Relaxed structures: P4/mbm Hf3Ge2(111) on F-43m YPtSb(110)

2 cells of Hf3Ge2(111) on 4 of YPtSb(110), with [10-1] along [1-1-2]; the film is strained by +1.9% and −4.0% in the plane and +0.6% along its normal. The learned potential PET-MAD placed the film on the substrate, for up to three pairs of terminations. DFT then relaxed up to 6 Å on each side of the interface, with the rest of the substrate held and the rest of the film rigid, and the same atoms of each slab alone.

The interface (32 Ge, 48 Hf, 40 Pt, 40 Sb and 40 Y atoms), relaxed in r2SCAN+rVV10:
200
Lattice="4.6425 6.5655 0 -13.9276 6.5655 0 0 0 48" pbc="T T F"
Sb -11.607 6.561 6.915
Sb -6.965 6.561 6.915
Sb -2.322 6.561 6.915
Sb 2.32 6.561 6.915
Y -2.319 3.272 7.015
Y -11.604 9.838 7.015
Y -6.962 9.838 7.015
Y -2.319 9.838 7.015
Pt -9.283 4.957 7.21
Pt -4.64 4.957 7.21
Pt 0.002 4.957 7.21
Pt -9.283 11.523 7.21
Y 0 0.022 9.339
Pt -2.324 1.679 9.319
Sb -4.643 3.266 9.344
Sb -0.001 3.266 9.344
Y -9.285 6.588 9.339
Y -4.642 6.588 9.339
Y 0 6.588 9.339
Pt -11.609 8.244 9.319
Pt -6.966 8.244 9.319
Pt -2.324 8.244 9.319
Sb -9.286 9.832 9.344
Sb -4.643 9.832 9.344
Y -6.964 3.283 11.656
Y -2.321 3.283 11.656
Y 2.321 3.283 11.656
Pt -9.285 4.924 11.656
Pt -4.643 4.924 11.656
Pt 0 4.924 11.656
Sb -11.606 6.566 11.656
Sb -6.964 6.566 11.656
Sb -2.321 6.566 11.656
Sb 2.321 6.565 11.656
Y -6.964 9.848 11.656
Pt -9.285 11.49 11.656
Y 0 0 13.978
Pt -2.321 1.641 13.978
Sb -4.643 3.283 13.978
Sb 0 3.283 13.978
Y -9.285 6.566 13.978
Y -4.643 6.566 13.978
Y 0 6.565 13.978
Pt -11.606 8.207 13.978
Pt -6.964 8.207 13.978
Pt -2.321 8.207 13.978
Sb -9.285 9.848 13.978
Sb -4.643 9.848 13.978
Y -6.964 3.283 16.299
Y -2.321 3.283 16.299
Y 2.321 3.283 16.299
Pt -9.285 4.924 16.299
Pt -4.643 4.924 16.299
Pt 0 4.924 16.299
Sb -11.606 6.566 16.299
Sb -6.964 6.566 16.299
Sb -2.321 6.566 16.299
Sb 2.321 6.565 16.299
Y -6.964 9.848 16.299
Pt -9.285 11.49 16.299
Y 0 0 18.62
Pt -2.321 1.641 18.62
Sb -4.643 3.283 18.62
Sb 0 3.283 18.62
Y -9.285 6.566 18.62
Y -4.643 6.566 18.62
Y 0 6.565 18.62
Pt -11.606 8.207 18.62
Pt -6.964 8.207 18.62
Pt -2.321 8.207 18.62
Sb -9.285 9.848 18.62
Sb -4.643 9.848 18.62
Y -6.964 3.283 20.942
Y -2.321 3.283 20.942
Y 2.321 3.283 20.942
Pt -9.285 4.924 20.942
Pt -4.643 4.924 20.942
Pt 0 4.924 20.942
Sb -11.606 6.566 20.942
Sb -6.964 6.566 20.942
Sb -2.321 6.566 20.942
Sb 2.321 6.565 20.942
Y -6.964 9.848 20.942
Pt -9.285 11.49 20.942
Y 0 0 23.263
Pt -2.321 1.641 23.263
Sb -4.643 3.283 23.263
Sb 0 3.283 23.263
Y -9.285 6.566 23.263
Y -4.643 6.566 23.263
Y 0 6.565 23.263
Pt -11.606 8.207 23.263
Pt -6.964 8.207 23.263
Pt -2.321 8.207 23.263
Sb -9.285 9.848 23.263
Sb -4.643 9.848 23.263
Pt -9.361 4.904 25.455
Pt -4.541 4.925 25.478
Pt -0.008 4.932 25.544
Sb 2.289 6.504 25.491
Pt -9.253 11.347 25.504
Y -6.973 3.333 25.59
Sb -11.706 6.498 25.558
Sb -6.989 6.548 25.594
Sb -2.172 6.638 25.608
Y -11.635 9.768 25.648
Y -2.27 3.183 25.742
Y -6.921 9.719 25.749
Y -4.517 6.887 27.605
Sb -4.638 3.587 27.819
Y 4.3 6.301 27.787
Y -9.528 6.285 27.901
Pt -11.845 7.912 27.9
Sb -0.071 3.81 28.016
Pt -2.028 8.383 27.999
Sb -9.273 9.708 27.955
Y 0.356 6.877 28.133
Pt -7.232 7.656 28.265
Sb -4.409 9.823 28.645
Pt -2.324 2.369 28.919
Hf -6.725 4.995 29.613
Hf 0.191 1.704 29.893
Ge -11.087 8.97 30.045
Ge -4.133 5.738 30.099
Hf -4.502 2.915 30.635
Hf -1.818 4.483 30.616
Hf -5.726 7.894 30.642
Hf -2.694 7.936 30.597
Hf 1.27 4.581 30.673
Hf -11.501 6.284 30.677
Hf -8.751 7.854 30.699
Hf -9.653 11.23 30.682
Ge -0.278 6.756 31.134
Ge -7.225 10.133 31.156
Hf 2.269 7.483 31.536
Hf -4.693 10.854 31.588
Ge -6.738 3.576 32.053
Ge -7.307 6.154 32.127
Ge -0.363 2.906 32.226
Ge -13.711 6.857 32.197
Hf -4.738 5.478 32.666
Hf -11.685 8.768 32.675
Ge -2.186 6.236 32.89
Ge -9.132 9.552 32.915
Hf -2.547 3.519 33.615
Hf 0.195 5.152 33.611
Hf 3.254 5.154 33.623
Hf -9.485 6.802 33.644
Hf -6.767 8.423 33.593
Hf -3.707 8.445 33.585
Hf -0.629 8.465 33.569
Hf -7.574 11.751 33.601
Ge 1.768 7.367 34.264
Ge -5.185 10.648 34.277
Hf -7.314 4.813 34.624
Hf -0.359 1.535 34.665
Ge 1.651 3.461 35.125
Ge -4.727 4.14 35.107
Ge -5.309 6.745 35.114
Ge -11.682 7.434 35.117
Hf -2.726 6.069 35.585
Hf -9.69 9.352 35.585
Ge -0.2 6.81 35.853
Ge -7.163 10.093 35.853
Hf -3.274 2.446 36.601
Hf -0.529 4.082 36.573
Hf -10.238 5.728 36.601
Hf 2.193 5.72 36.589
Hf -7.493 7.365 36.573
Hf -4.771 9.003 36.589
Hf -1.694 9.014 36.573
Hf -8.658 12.297 36.573
Ge -0.898 1.354 37.324
Ge -7.862 4.637 37.324
Hf -5.316 5.382 37.587
Hf -12.28 8.665 37.587
Ge -2.712 4.701 38.041
Ge -9.676 7.983 38.041
Ge -3.302 7.308 38.052
Ge -10.266 10.591 38.052
Hf -0.646 6.645 38.47
Hf -7.61 9.927 38.47
Ge 1.871 7.396 39.148
Ge -5.093 10.678 39.148
Hf 4.311 6.226 39.534
Hf -2.653 9.509 39.534
Hf -4.346 3.031 39.61
Hf -1.176 3.13 39.553
Hf 1.473 4.635 39.596
Hf -11.31 6.314 39.61
Hf -8.139 6.412 39.553
Hf -5.491 7.918 39.596
Ge 1.139 1.93 40.384
Ge -5.825 5.212 40.384
Hf -3.223 5.944 40.449
Hf -10.187 9.227 40.449
Ge -1.257 7.763 41.046
Ge -8.221 11.046 41.046
Ge -0.669 5.359 41.089
Ge -7.633 8.642 41.089

The strained slab of P4/mbm Hf3Ge2(111) alone (32 Ge and 48 Hf atoms), relaxed in r2SCAN+rVV10:
80
Lattice="4.6425 6.5655 0 -13.9276 6.5655 0 0 0 25.6" pbc="T T F"
Ge -4.131 5.708 7.144
Ge -11.095 8.991 7.144
Hf 0.208 1.76 7.185
Hf -6.755 5.043 7.185
Hf -4.463 3.025 8.018
Hf 1.323 4.569 8.043
Hf -11.427 6.308 8.018
Hf -5.641 7.852 8.043
Hf -1.81 4.547 8.062
Hf -8.774 7.83 8.062
Hf -2.698 7.948 8.088
Hf -9.661 11.23 8.088
Ge -0.202 6.83 8.276
Ge -7.165 10.112 8.276
Hf 2.319 7.543 9.021
Hf -4.645 10.825 9.02
Ge -0.325 2.91 9.547
Ge -6.681 3.605 9.485
Ge -7.289 6.193 9.547
Ge -13.645 6.888 9.485
Hf -4.671 5.524 9.961
Hf -11.635 8.806 9.961
Ge -2.125 6.275 10.249
Ge -9.089 9.558 10.249
Hf 0.228 5.169 10.937
Hf -6.736 8.452 10.937
Hf -0.587 8.474 10.923
Hf -7.551 11.757 10.923
Hf -2.514 3.532 10.986
Hf 3.29 5.176 10.974
Hf -9.478 6.815 10.986
Hf -3.674 8.459 10.974
Ge 1.795 7.375 11.656
Ge -5.168 10.658 11.656
Hf -0.334 1.544 12.002
Hf -7.297 4.826 12.002
Ge 1.673 3.469 12.458
Ge -4.705 4.164 12.45
Ge -5.291 6.752 12.458
Ge -11.669 7.447 12.45
Hf -2.709 6.08 12.931
Hf -9.672 9.363 12.931
Ge -0.182 6.821 13.198
Ge -7.146 10.104 13.198
Hf -3.256 2.457 13.947
Hf -0.511 4.093 13.918
Hf -10.22 5.739 13.947
Hf 2.211 5.731 13.935
Hf -7.475 7.376 13.918
Hf -4.753 9.014 13.935
Hf -1.676 9.026 13.918
Hf -8.64 12.308 13.918
Ge -0.88 1.365 14.669
Ge -7.844 4.648 14.669
Hf -5.298 5.393 14.933
Hf -12.262 8.676 14.933
Ge -2.694 4.712 15.386
Ge -3.284 7.319 15.397
Ge -9.658 7.995 15.386
Ge -10.248 10.602 15.397
Hf -0.628 6.656 15.816
Hf -7.592 9.939 15.816
Ge 1.889 7.407 16.493
Ge -5.075 10.69 16.493
Hf -1.158 3.141 16.899
Hf 1.491 4.646 16.941
Hf 4.328 6.237 16.88
Hf -8.122 6.424 16.899
Hf -5.473 7.929 16.941
Hf -2.635 9.52 16.88
Hf -4.328 3.042 16.955
Hf -11.292 6.325 16.955
Ge 1.157 1.941 17.73
Ge -5.807 5.223 17.73
Hf -3.205 5.955 17.795
Hf -10.169 9.238 17.795
Ge -0.651 5.37 18.435
Ge -1.239 7.774 18.392
Ge -7.615 8.653 18.435
Ge -8.203 11.057 18.392

The interface (32 Ge, 48 Hf, 40 Pt, 40 Sb and 40 Y atoms), relaxed in r2SCAN+rVV10:
200
Lattice="4.6425 6.5655 0 -13.9276 6.5655 0 0 0 48" pbc="T T F"
Sb -11.607 6.561 6.835
Sb -6.965 6.561 6.835
Sb -2.322 6.561 6.835
Sb 2.32 6.561 6.835
Y -2.319 3.272 6.936
Y -11.604 9.838 6.936
Y -6.962 9.838 6.936
Y -2.319 9.838 6.936
Pt -9.283 4.957 7.131
Pt -4.64 4.957 7.131
Pt 0.002 4.957 7.131
Pt -9.283 11.523 7.131
Pt -2.324 1.679 9.24
Pt -11.609 8.244 9.24
Pt -6.966 8.244 9.24
Pt -2.324 8.244 9.24
Y 0 0.022 9.26
Sb -4.643 3.266 9.265
Sb -0.001 3.266 9.265
Y -9.285 6.588 9.26
Y -4.642 6.588 9.26
Y 0 6.588 9.26
Sb -9.286 9.832 9.265
Sb -4.643 9.832 9.265
Y -6.964 3.283 11.578
Y -2.321 3.283 11.578
Y 2.321 3.283 11.578
Pt -9.285 4.924 11.578
Pt -4.643 4.924 11.578
Pt 0 4.924 11.578
Sb -11.606 6.566 11.578
Sb -6.964 6.566 11.578
Sb -2.321 6.566 11.578
Sb 2.321 6.565 11.578
Y -6.964 9.848 11.578
Pt -9.285 11.49 11.578
Y 0 0 13.899
Pt -2.321 1.641 13.899
Sb -4.643 3.283 13.899
Sb 0 3.283 13.899
Y -9.285 6.566 13.899
Y -4.643 6.566 13.899
Y 0 6.565 13.899
Pt -11.606 8.207 13.899
Pt -6.964 8.207 13.899
Pt -2.321 8.207 13.899
Sb -9.285 9.848 13.899
Sb -4.643 9.848 13.899
Y -6.964 3.283 16.22
Y -2.321 3.283 16.22
Y 2.321 3.283 16.22
Pt -9.285 4.924 16.22
Pt -4.643 4.924 16.22
Pt 0 4.924 16.22
Sb -11.606 6.566 16.22
Sb -6.964 6.566 16.22
Sb -2.321 6.566 16.22
Sb 2.321 6.565 16.22
Y -6.964 9.848 16.22
Pt -9.285 11.49 16.22
Y 0 0 18.541
Pt -2.321 1.641 18.541
Sb -4.643 3.283 18.541
Sb 0 3.283 18.541
Y -9.285 6.566 18.541
Y -4.643 6.566 18.541
Y 0 6.565 18.541
Pt -11.606 8.207 18.541
Pt -6.964 8.207 18.541
Pt -2.321 8.207 18.541
Sb -9.285 9.848 18.541
Sb -4.643 9.848 18.541
Y -6.964 3.283 20.863
Y -2.321 3.283 20.863
Y 2.321 3.283 20.863
Pt -9.285 4.924 20.863
Pt -4.643 4.924 20.863
Pt 0 4.924 20.863
Sb -11.606 6.566 20.863
Sb -6.964 6.566 20.863
Sb -2.321 6.566 20.863
Sb 2.321 6.565 20.863
Y -6.964 9.848 20.863
Pt -9.285 11.49 20.863
Y 0 0 23.184
Pt -2.321 1.641 23.184
Sb -4.643 3.283 23.184
Sb 0 3.283 23.184
Y -9.285 6.566 23.184
Y -4.643 6.566 23.184
Y 0 6.565 23.184
Pt -11.606 8.207 23.184
Pt -6.964 8.207 23.184
Pt -2.321 8.207 23.184
Sb -9.285 9.848 23.184
Sb -4.643 9.848 23.184
Pt -4.649 4.929 25.433
Pt 0.059 4.902 25.413
Sb -11.643 6.506 25.45
Sb -2.331 6.544 25.353
Y -2.286 3.313 25.481
Pt -9.301 4.872 25.456
Sb 2.421 6.6 25.473
Pt -9.271 11.507 25.488
Y 2.293 3.243 25.599
Sb -6.976 6.51 25.629
Y -2.271 9.801 25.568
Y -6.981 9.699 25.712
Y -0.014 7.042 27.32
Sb -4.498 9.781 27.693
Sb -4.519 3.506 27.825
Y -9.62 6.73 27.763
Y -4.245 6.691 27.813
Pt -2.197 1.882 27.92
Sb -9.438 10.15 27.865
Y 0.069 0.231 28.013
Sb -0.182 3.757 28.011
Pt -11.851 8.82 28.387
Pt -6.954 7.077 28.586
Pt -2.04 8.507 28.642
Ge 1.922 6.506 29.477
Ge -5.663 11.099 29.587
Hf -7.547 9.206 29.925
Hf -0.893 5.897 30.066
Ge -3.494 5.185 30.217
Ge -10.239 8.444 30.224
Hf -1.972 2.883 30.541
Hf -10.106 11.244 30.747
Hf -4.989 2.895 30.797
Hf 1.174 3.019 30.837
Hf -11.869 6.326 30.858
Hf -3.202 7.898 30.934
Hf -8.812 6.328 31.011
Hf -5.817 6.34 30.977
Ge -0.416 0.791 31.443
Ge -7.346 4.081 31.428
Hf 1.671 6.595 32.08
Hf -5.231 9.995 32.066
Ge -7.892 10.661 32.319
Ge -0.357 4.631 32.365
Ge -0.939 7.324 32.4
Ge -7.264 8.059 32.448
Hf -2.927 5.378 32.907
Hf -9.892 8.733 32.869
Ge -12.443 7.938 33.147
Ge -5.46 4.607 33.177
Hf -3.977 2.433 33.92
Hf -0.921 2.447 33.866
Hf 1.823 4.077 33.902
Hf -10.907 5.758 33.868
Hf -7.823 5.765 33.891
Hf -5.107 7.381 33.936
Hf -2.403 8.999 33.887
Hf -9.366 12.273 33.855
Ge 2.181 6.799 34.644
Ge -4.779 10.112 34.646
Hf -0.352 6.065 34.882
Hf -7.312 9.396 34.883
Ge -2.344 4.165 35.391
Ge -2.931 6.744 35.382
Ge -9.308 7.448 35.391
Ge -9.895 10.026 35.382
Hf -4.93 4.839 35.855
Hf -11.894 8.122 35.855
Ge -0.492 0.806 36.146
Ge -7.456 4.089 36.146
Hf -1.324 8.448 36.841
Hf -8.287 11.731 36.841
Hf -2.886 1.891 36.869
Hf -0.177 3.535 36.865
Hf -9.85 5.174 36.869
Hf 2.58 5.181 36.894
Hf -7.141 6.818 36.865
Hf -4.383 8.464 36.894
Ge 0.197 6.264 37.581
Ge -6.767 9.547 37.581
Hf -2.351 5.508 37.876
Hf -9.315 8.791 37.876
Ge 2.017 2.923 38.322
Ge -4.355 3.577 38.325
Ge -4.947 6.206 38.322
Ge -11.318 6.86 38.325
Hf -0.03 0.976 38.779
Hf -6.994 4.258 38.779
Ge 2.103 6.794 39.469
Ge -4.861 10.076 39.469
Hf -2.16 2.983 39.81
Hf 0.487 4.544 39.778
Hf -9.124 6.265 39.81
Hf -6.477 7.827 39.778
Hf -0.367 7.891 39.793
Hf -7.331 11.174 39.793
Hf -3.313 7.855 39.927
Hf -10.277 11.137 39.927
Hf -4.49 4.978 40.709
Ge -1.834 5.62 40.684
Hf -11.454 8.261 40.709
Ge -8.797 8.902 40.684
Ge -6.36 3.147 41.232
Ge -13.324 6.43 41.232

The strained slab of P4/mbm Hf3Ge2(111) alone (32 Ge and 48 Hf atoms), relaxed in r2SCAN+rVV10:
80
Lattice="4.6425 6.5655 0 -13.9276 6.5655 0 0 0 25.6" pbc="T T F"
Ge 1.618 5.554 6.913
Ge -5.915 11.158 6.946
Ge -3.471 5.336 7.47
Hf -0.877 6.152 7.482
Ge -10.342 8.698 7.495
Hf -7.687 9.277 7.464
Hf -8.897 6.469 8.319
Hf -10.053 11.366 8.267
Hf -4.909 3.133 8.436
Hf -1.951 3.237 8.415
Hf 1.249 3.267 8.354
Hf -11.83 6.495 8.363
Hf -5.75 6.503 8.425
Hf -3.122 8.063 8.357
Ge -0.391 1.001 8.671
Ge -7.349 4.254 8.704
Hf 1.713 6.856 9.344
Hf -5.216 10.067 9.396
Ge -0.907 7.471 9.844
Ge -7.825 10.774 9.783
Ge -0.282 4.891 9.852
Ge -7.255 8.149 9.873
Hf -2.916 5.553 10.306
Hf -9.853 8.842 10.302
Ge -5.452 4.797 10.608
Ge -12.408 8.103 10.585
Hf -3.907 2.615 11.313
Hf -0.835 2.649 11.288
Hf 1.899 4.273 11.317
Hf -10.879 5.906 11.321
Hf -7.812 5.906 11.294
Hf -5.071 7.54 11.332
Hf -2.362 9.167 11.28
Hf -9.296 12.436 11.275
Ge 2.249 6.982 11.99
Ge -4.737 10.267 12.024
Hf -0.284 6.253 12.331
Hf -7.266 9.544 12.313
Ge -2.294 4.333 12.805
Ge -2.881 6.911 12.796
Ge -9.258 7.615 12.805
Ge -9.845 10.194 12.796
Hf -4.88 5.006 13.268
Hf -11.844 8.289 13.268
Ge -0.442 0.973 13.56
Ge -7.406 4.256 13.56
Hf -2.836 2.059 14.283
Hf -0.127 3.702 14.279
Hf -9.8 5.341 14.283
Hf 2.63 5.349 14.308
Hf -7.09 6.985 14.279
Hf -4.333 8.631 14.308
Hf -1.273 8.615 14.255
Hf -8.237 11.898 14.255
Ge 0.247 6.431 14.994
Ge -6.716 9.714 14.994
Hf -2.301 5.676 15.289
Hf -9.265 8.958 15.289
Ge 2.067 3.091 15.735
Ge -4.304 3.745 15.739
Ge -4.897 6.373 15.735
Ge -11.268 7.027 15.739
Hf 0.02 1.143 16.192
Hf -6.943 4.426 16.192
Ge 2.154 6.961 16.882
Ge -4.81 10.244 16.882
Hf -2.11 3.15 17.224
Hf 0.537 4.711 17.191
Hf -9.073 6.433 17.224
Hf -6.427 7.994 17.191
Hf -0.317 8.058 17.206
Hf -7.281 11.341 17.206
Hf -3.263 8.022 17.34
Hf -10.227 11.305 17.34
Hf -4.44 5.145 18.122
Ge -1.783 5.787 18.097
Hf -11.404 8.428 18.122
Ge -8.747 9.07 18.097
Ge -6.31 3.315 18.646
Ge -13.274 6.597 18.646

The interface (32 Ge, 48 Hf, 40 Pt, 40 Sb and 40 Y atoms), relaxed in r2SCAN+rVV10:
200
Lattice="4.6425 6.5655 0 -13.9276 6.5655 0 0 0 48" pbc="T T F"
Sb -11.607 6.561 7.024
Sb -6.965 6.561 7.024
Sb -2.322 6.561 7.024
Sb 2.32 6.561 7.024
Y -2.319 3.272 7.125
Y -11.604 9.838 7.125
Y -6.962 9.838 7.125
Y -2.319 9.838 7.125
Pt -9.283 4.957 7.319
Pt -4.64 4.957 7.319
Pt 0.002 4.957 7.319
Pt -9.283 11.523 7.319
Y 0 0.022 9.448
Pt -2.324 1.679 9.429
Y -9.285 6.588 9.448
Y -4.642 6.588 9.448
Y 0 6.588 9.448
Pt -11.609 8.244 9.429
Pt -6.966 8.244 9.429
Pt -2.324 8.244 9.429
Sb -4.643 3.266 9.454
Sb -0.001 3.266 9.454
Sb -9.286 9.832 9.454
Sb -4.643 9.832 9.454
Y -6.964 3.283 11.766
Y -2.321 3.283 11.766
Y 2.321 3.283 11.766
Pt -9.285 4.924 11.766
Pt -4.643 4.924 11.766
Pt 0 4.924 11.766
Sb -11.606 6.566 11.766
Sb -6.964 6.566 11.766
Sb -2.321 6.566 11.766
Sb 2.321 6.565 11.766
Y -6.964 9.848 11.766
Pt -9.285 11.49 11.766
Y 0 0 14.087
Pt -2.321 1.641 14.087
Sb -4.643 3.283 14.087
Sb 0 3.283 14.087
Y -9.285 6.566 14.087
Y -4.643 6.566 14.087
Y 0 6.565 14.087
Pt -11.606 8.207 14.087
Pt -6.964 8.207 14.087
Pt -2.321 8.207 14.087
Sb -9.285 9.848 14.087
Sb -4.643 9.848 14.087
Y -6.964 3.283 16.409
Y -2.321 3.283 16.409
Y 2.321 3.283 16.409
Pt -9.285 4.924 16.409
Pt -4.643 4.924 16.409
Pt 0 4.924 16.409
Sb -11.606 6.566 16.409
Sb -6.964 6.566 16.409
Sb -2.321 6.566 16.409
Sb 2.321 6.565 16.409
Y -6.964 9.848 16.409
Pt -9.285 11.49 16.409
Y 0 0 18.73
Pt -2.321 1.641 18.73
Sb -4.643 3.283 18.73
Sb 0 3.283 18.73
Y -9.285 6.566 18.73
Y -4.643 6.566 18.73
Y 0 6.565 18.73
Pt -11.606 8.207 18.73
Pt -6.964 8.207 18.73
Pt -2.321 8.207 18.73
Sb -9.285 9.848 18.73
Sb -4.643 9.848 18.73
Y -6.964 3.283 21.051
Y -2.321 3.283 21.051
Y 2.321 3.283 21.051
Pt -9.285 4.924 21.051
Pt -4.643 4.924 21.051
Pt 0 4.924 21.051
Sb -11.606 6.566 21.051
Sb -6.964 6.566 21.051
Sb -2.321 6.566 21.051
Sb 2.321 6.565 21.051
Y -6.964 9.848 21.051
Pt -9.285 11.49 21.051
Y 0 0 23.372
Pt -2.321 1.641 23.372
Sb -4.643 3.283 23.372
Sb 0 3.283 23.372
Y -9.285 6.566 23.372
Y -4.643 6.566 23.372
Y 0 6.565 23.372
Pt -11.606 8.207 23.372
Pt -6.964 8.207 23.372
Pt -2.321 8.207 23.372
Sb -9.285 9.848 23.372
Sb -4.643 9.848 23.372
Sb 2.278 6.486 25.51
Pt -0.049 4.906 25.6
Pt -9.219 11.445 25.599
Y -2.275 3.178 25.729
Pt -4.649 4.933 25.654
Sb -2.304 6.512 25.712
Sb -11.549 6.573 25.716
Y -11.578 9.85 25.667
Y -2.339 9.801 25.709
Pt -9.301 4.934 25.756
Sb -7.041 6.56 25.82
Y -6.991 9.779 25.812
Y -0.206 0.339 27.58
Sb -4.472 3.154 27.77
Sb 0.001 3.388 27.926
Y 0.455 6.534 28.027
Pt -2.193 8.005 27.966
Pt -11.579 8.258 27.97
Sb -4.701 9.794 27.983
Y -4.731 6.516 28.087
Pt -7.169 8.124 28.283
Sb -9.461 9.938 28.278
Y -9.469 6.472 28.377
Pt -2.17 1.927 28.972
Ge -7.423 11.601 29.641
Ge -5.726 4.326 29.86
Ge -12.703 7.371 29.974
Ge -0.741 8.283 30.017
Hf 3.769 5.631 30.353
Hf -3.234 9.045 30.374
Ge 1.119 4.895 30.485
Ge -5.793 8.122 30.459
Hf -11.185 9.299 30.946
Hf -8.123 9.305 31.113
Hf -0.381 2.65 31.151
Hf -7.285 5.956 31.212
Hf -5.466 10.859 31.226
Hf 1.481 7.561 31.3
Hf -1.2 6.001 31.373
Hf -4.333 6.017 31.479
Ge -2.795 3.78 31.687
Ge -9.729 7.06 31.684
Hf -5.302 3.087 32.342
Hf -12.22 6.25 32.361
Ge -0.912 0.444 32.743
Ge -9.631 10.916 32.696
Ge -7.907 3.762 32.764
Ge -2.677 7.723 32.791
Hf 1.701 5.063 33.231
Hf -5.315 8.384 33.204
Ge -0.85 4.285 33.5
Ge -7.856 7.617 33.464
Hf -2.414 2.1 34.23
Hf -9.398 5.409 34.216
Hf -6.284 5.449 34.22
Hf -3.211 5.433 34.246
Hf -0.489 7.056 34.248
Hf -10.229 8.72 34.198
Hf -7.472 10.327 34.236
Hf 0.659 2.128 34.253
Ge -4.798 3.221 34.955
Ge -11.77 6.499 34.954
Hf -2.685 9.043 35.235
Hf -9.649 12.326 35.235
Ge 2.267 3.844 35.727
Ge 1.68 6.422 35.718
Ge -4.697 7.127 35.727
Ge -5.284 9.705 35.718
Hf -0.32 4.514 36.172
Hf -7.284 7.796 36.172
Ge -2.839 3.769 36.504
Ge -9.803 7.052 36.504
Hf -1.36 1.558 37.208
Hf -8.323 4.841 37.208
Hf -5.231 4.836 37.224
Hf -2.541 6.493 37.213
Hf -12.195 8.118 37.224
Hf 0.217 8.157 37.221
Hf -9.505 9.776 37.213
Hf -6.747 11.44 37.221
Ge -2.155 9.226 37.926
Ge -9.119 12.509 37.926
Hf 2.269 5.196 38.196
Hf -4.694 8.479 38.196
Ge 0.286 3.286 38.637
Ge -0.327 5.878 38.604
Ge -6.677 6.569 38.637
Ge -7.291 9.161 38.604
Hf -2.325 3.925 39.159
Hf -9.289 7.208 39.159
Ge -4.848 3.222 39.82
Ge -11.812 6.505 39.82
Hf -0.349 1.098 40.103
Hf -7.313 4.381 40.103
Hf -1.807 7.495 40.123
Hf 1.306 7.524 40.13
Hf -8.771 10.777 40.123
Hf -5.657 10.807 40.13
Hf -4.481 5.979 40.151
Hf -11.445 9.262 40.151
Hf 0.233 4.703 40.975
Ge 2.863 5.404 41.004
Hf -6.731 7.985 40.975
Ge -4.101 8.686 41.004

The strained slab of P4/mbm Hf3Ge2(111) alone (32 Ge and 48 Hf atoms), relaxed in r2SCAN+rVV10:
80
Lattice="4.6425 6.5655 0 -13.9276 6.5655 0 0 0 25.6" pbc="T T F"
Ge -0.701 8.306 7.128
Ge -7.665 11.589 7.128
Ge -5.988 4.119 7.177
Ge -12.952 7.401 7.176
Ge 1.107 4.874 7.828
Hf 3.707 5.575 7.825
Ge -5.856 8.157 7.828
Hf -3.257 8.858 7.825
Hf -0.337 2.625 8.686
Hf -7.301 5.908 8.686
Hf -4.375 5.966 8.669
Hf -1.201 6.085 8.678
Hf 1.433 7.566 8.665
Hf -11.339 9.249 8.67
Hf -8.165 9.367 8.679
Hf -5.531 10.849 8.665
Ge -2.778 3.773 9.096
Ge -9.742 7.055 9.094
Hf -5.297 3.012 9.758
Hf -12.261 6.294 9.758
Ge 3.679 6.98 10.173
Ge -2.714 7.644 10.207
Ge -3.285 10.263 10.173
Ge -9.678 10.927 10.207
Hf 1.637 5.034 10.663
Hf -5.327 8.316 10.663
Ge -0.91 4.297 10.922
Ge -7.874 7.58 10.921
Hf -2.451 2.073 11.655
Hf 0.633 2.111 11.673
Hf -9.415 5.356 11.656
Hf -6.331 5.394 11.673
Hf -3.273 5.404 11.662
Hf -0.528 7.029 11.674
Hf -10.236 8.687 11.662
Hf -7.492 10.312 11.674
Ge -4.833 3.19 12.377
Ge -11.797 6.473 12.377
Hf -2.717 9.015 12.668
Hf -9.681 12.297 12.668
Ge 2.235 3.816 13.161
Ge 1.648 6.394 13.152
Ge -4.729 7.098 13.161
Ge -5.316 9.677 13.152
Hf -0.352 4.486 13.605
Hf -7.316 7.768 13.605
Ge -2.871 3.741 13.938
Ge -9.835 7.024 13.938
Hf -1.391 1.53 14.641
Hf -8.355 4.813 14.641
Hf -2.573 6.465 14.647
Hf -9.536 9.748 14.647
Hf -5.263 4.807 14.658
Hf -12.227 8.09 14.658
Hf 0.185 8.129 14.655
Hf -6.778 11.412 14.655
Ge -2.187 9.198 15.36
Ge -9.151 12.48 15.36
Hf 2.238 5.168 15.63
Hf -4.726 8.451 15.63
Ge -0.359 5.85 16.038
Ge -7.322 9.132 16.038
Ge 0.254 3.258 16.071
Ge -6.709 6.541 16.071
Hf -2.357 3.897 16.593
Hf -9.321 7.18 16.593
Ge -4.88 3.194 17.253
Ge -11.844 6.477 17.253
Hf -0.381 1.07 17.536
Hf -7.345 4.353 17.536
Hf -4.513 5.951 17.585
Hf -1.839 7.466 17.557
Hf 1.274 7.496 17.564
Hf -11.477 9.234 17.585
Hf -8.803 10.749 17.557
Hf -5.689 10.779 17.564
Hf 0.201 4.675 18.409
Ge 2.831 5.375 18.438
Hf -6.763 7.957 18.409
Ge -4.133 8.658 18.438
